Relaxed surfaces of AsPO4 (Pnma)

Miller indices refer to the conventional cell with roughly a = 8.4 Å, b = 5.0 Å, c = 7.2 Å. A slab's termination, or an adsorbate's site, needn't be the most stable one. Unless it was free, the lattice is the bulk crystal's, which may come from another functional.

A (100) slab (8 As, 32 O and 8 P atoms), relaxed in r2SCAN+rVV10:
48
Lattice="5.04 0 0 0 7.1076 0 0 0 31.7968" pbc="T T F"
O 1.26 6.791 7.117
P 1.26 5.889 8.257
O 0.028 4.916 8.384
O 2.492 4.916 8.384
As 3.78 4.966 9.633
As 1.26 1.38 9.682
O 1.26 6.689 9.653
O 3.78 3.154 9.78
O 2.555 1.332 10.937
O 5.005 1.332 10.937
P 3.78 2.296 11.093
O 1.26 4.105 11.11
O 3.78 2.997 12.395
P 1.26 4.833 12.399
O 0.024 5.781 12.548
O 2.496 5.781 12.548
O 1.26 3.948 13.701
As 1.26 2.142 13.827
As 3.78 5.688 13.819
O 3.78 0.389 13.956
O 2.543 2.229 15.097
O 5.017 2.229 15.097
P 3.78 1.282 15.25
O 1.26 6.531 15.244
P 1.26 5.826 16.547
O 3.78 0.577 16.552
O 0.023 4.879 16.7
O 2.497 4.879 16.7
O 1.26 6.719 17.841
As 1.26 1.42 17.978
As 3.78 4.966 17.97
O 3.78 3.16 18.096
O 2.544 1.326 19.248
O 5.016 1.326 19.248
P 3.78 2.274 19.398
O 1.26 4.111 19.402
O 3.78 3.003 20.686
P 1.26 4.812 20.704
O 0.035 5.776 20.86
O 2.485 5.776 20.86
O 1.26 3.953 22.017
O 3.78 0.418 22.143
As 3.78 5.727 22.115
As 1.26 2.142 22.164
O 2.548 2.191 23.413
O 5.012 2.191 23.413
P 3.78 1.218 23.539
O 3.78 0.316 24.68

A (011) slab (12 As, 48 O and 12 P atoms), relaxed in r2SCAN+rVV10 with the first 28 atoms held:
72
Lattice="8.3009 0 0 0 8.7132 0 0 0 25.8007" pbc="T T F"
As 2.08 1.045 10.638
As 2.071 5.401 10.638
As 6.23 0.462 11.051
As 6.221 4.819 11.051
O 0.806 1.864 11.628
O 3.345 6.221 11.628
O 6.087 3.345 12.096
O 6.364 7.702 12.096
O 4.956 1.125 12.152
O 3.493 3.181 12.212
O 7.495 5.482 12.152
O 0.658 7.538 12.212
P 4.799 2.611 12.617
P 7.652 6.967 12.617
P 0.649 1.811 13.184
P 3.502 6.168 13.184
O 7.643 1.241 13.588
O 0.806 3.297 13.649
O 4.808 5.597 13.588
O 3.345 7.653 13.649
O 1.937 1.076 13.705
O 2.214 5.433 13.705
O 4.956 2.558 14.173
O 7.495 6.914 14.173
As 2.08 3.96 14.749
As 2.071 8.316 14.749
As 6.23 3.377 15.163
As 6.221 7.734 15.163
O 3.232 3.345 7.355
O 0.918 7.701 7.355
As 5.591 2.329 7.504
As 6.861 6.686 7.504
O 5.86 0.585 7.952
O 7.328 2.623 8.043
O 6.592 4.942 7.952
O 5.123 6.98 8.043
O 3.358 0.169 8.283
O 0.793 4.526 8.283
P 7.745 4.034 8.562
P 4.707 8.39 8.562
P 3.331 3.334 8.819
P 0.819 7.69 8.819
O 4.811 2.73 9.142
O 7.64 7.087 9.142
O 0.78 0.362 9.559
O 2.268 2.512 9.613
O 3.37 4.719 9.559
O 1.882 6.868 9.613
O 7.472 3.969 10.109
O 4.979 8.325 10.109
O 3.322 0.453 15.692
O 0.829 4.81 15.692
O 6.419 1.91 16.188
O 4.931 4.06 16.242
O 6.033 6.267 16.188
O 7.52 8.416 16.242
O 0.661 1.692 16.659
O 3.49 6.048 16.659
P 7.482 1.088 16.982
P 4.969 5.445 16.982
P 3.594 0.388 17.239
P 0.556 4.745 17.239
O 7.508 4.253 17.518
O 4.943 8.61 17.518
O 3.178 1.799 17.757
O 1.709 3.837 17.849
O 0.973 6.155 17.757
O 2.441 8.193 17.849
As 1.44 2.093 18.297
As 2.71 6.449 18.297
O 7.382 1.077 18.446
O 5.069 5.434 18.446

A (100) slab (12 As, 48 O and 12 P atoms), relaxed in r2SCAN+rVV10 with the first 32 atoms held:
72
Lattice="5.04 0 0 0 7.1076 0 0 0 40.0976" pbc="T T F"
O 2.542 2.23 15.092
O 5.018 2.23 15.092
P 3.78 1.287 15.25
O 1.26 6.52 15.241
P 1.26 5.821 16.547
O 3.78 0.588 16.556
O 0.022 4.878 16.704
O 2.498 4.878 16.704
O 1.26 6.721 17.835
As 1.26 1.42 17.969
As 3.78 4.974 17.978
O 3.78 3.168 18.112
O 2.542 1.324 19.243
O 5.018 1.324 19.243
P 3.78 2.267 19.4
O 1.26 4.141 19.391
O 3.78 2.966 20.706
P 1.26 4.841 20.698
O 0.022 5.784 20.855
O 2.498 5.784 20.855
O 1.26 3.94 21.986
As 1.26 2.134 22.119
As 3.78 5.688 22.129
O 3.78 0.386 22.262
O 2.542 2.23 23.393
O 5.018 2.23 23.393
O 1.26 6.52 23.542
P 3.78 1.287 23.55
P 1.26 5.821 24.848
O 3.78 0.588 24.857
O 0.022 4.878 25.005
O 2.498 4.878 25.005
O 1.26 6.798 7.114
P 1.26 5.896 8.255
O 0.028 4.923 8.382
O 2.492 4.923 8.382
As 3.78 4.973 9.631
As 1.26 1.388 9.678
O 1.26 6.697 9.65
O 3.78 3.162 9.778
O 2.555 1.338 10.934
O 5.005 1.338 10.934
P 3.78 2.302 11.091
O 1.26 4.111 11.108
O 3.78 3.001 12.393
P 1.26 4.837 12.398
O 0.023 5.785 12.549
O 2.497 5.785 12.549
O 1.26 3.95 13.698
As 1.26 2.144 13.821
As 3.78 5.69 13.82
O 3.78 0.39 13.958
O 1.26 6.717 26.14
As 1.26 1.418 26.277
As 3.78 4.964 26.277
O 3.78 3.158 26.399
O 2.543 1.323 27.548
O 5.017 1.323 27.548
P 3.78 2.271 27.7
O 1.26 4.106 27.704
O 3.78 2.997 28.989
P 1.26 4.806 29.007
O 0.035 5.769 29.164
O 2.485 5.769 29.164
O 1.26 3.945 30.319
O 3.78 0.411 30.448
As 3.78 5.72 30.419
As 1.26 2.134 30.467
O 2.548 2.184 31.716
O 5.012 2.184 31.716
P 3.78 1.211 31.843
O 3.78 0.31 32.984
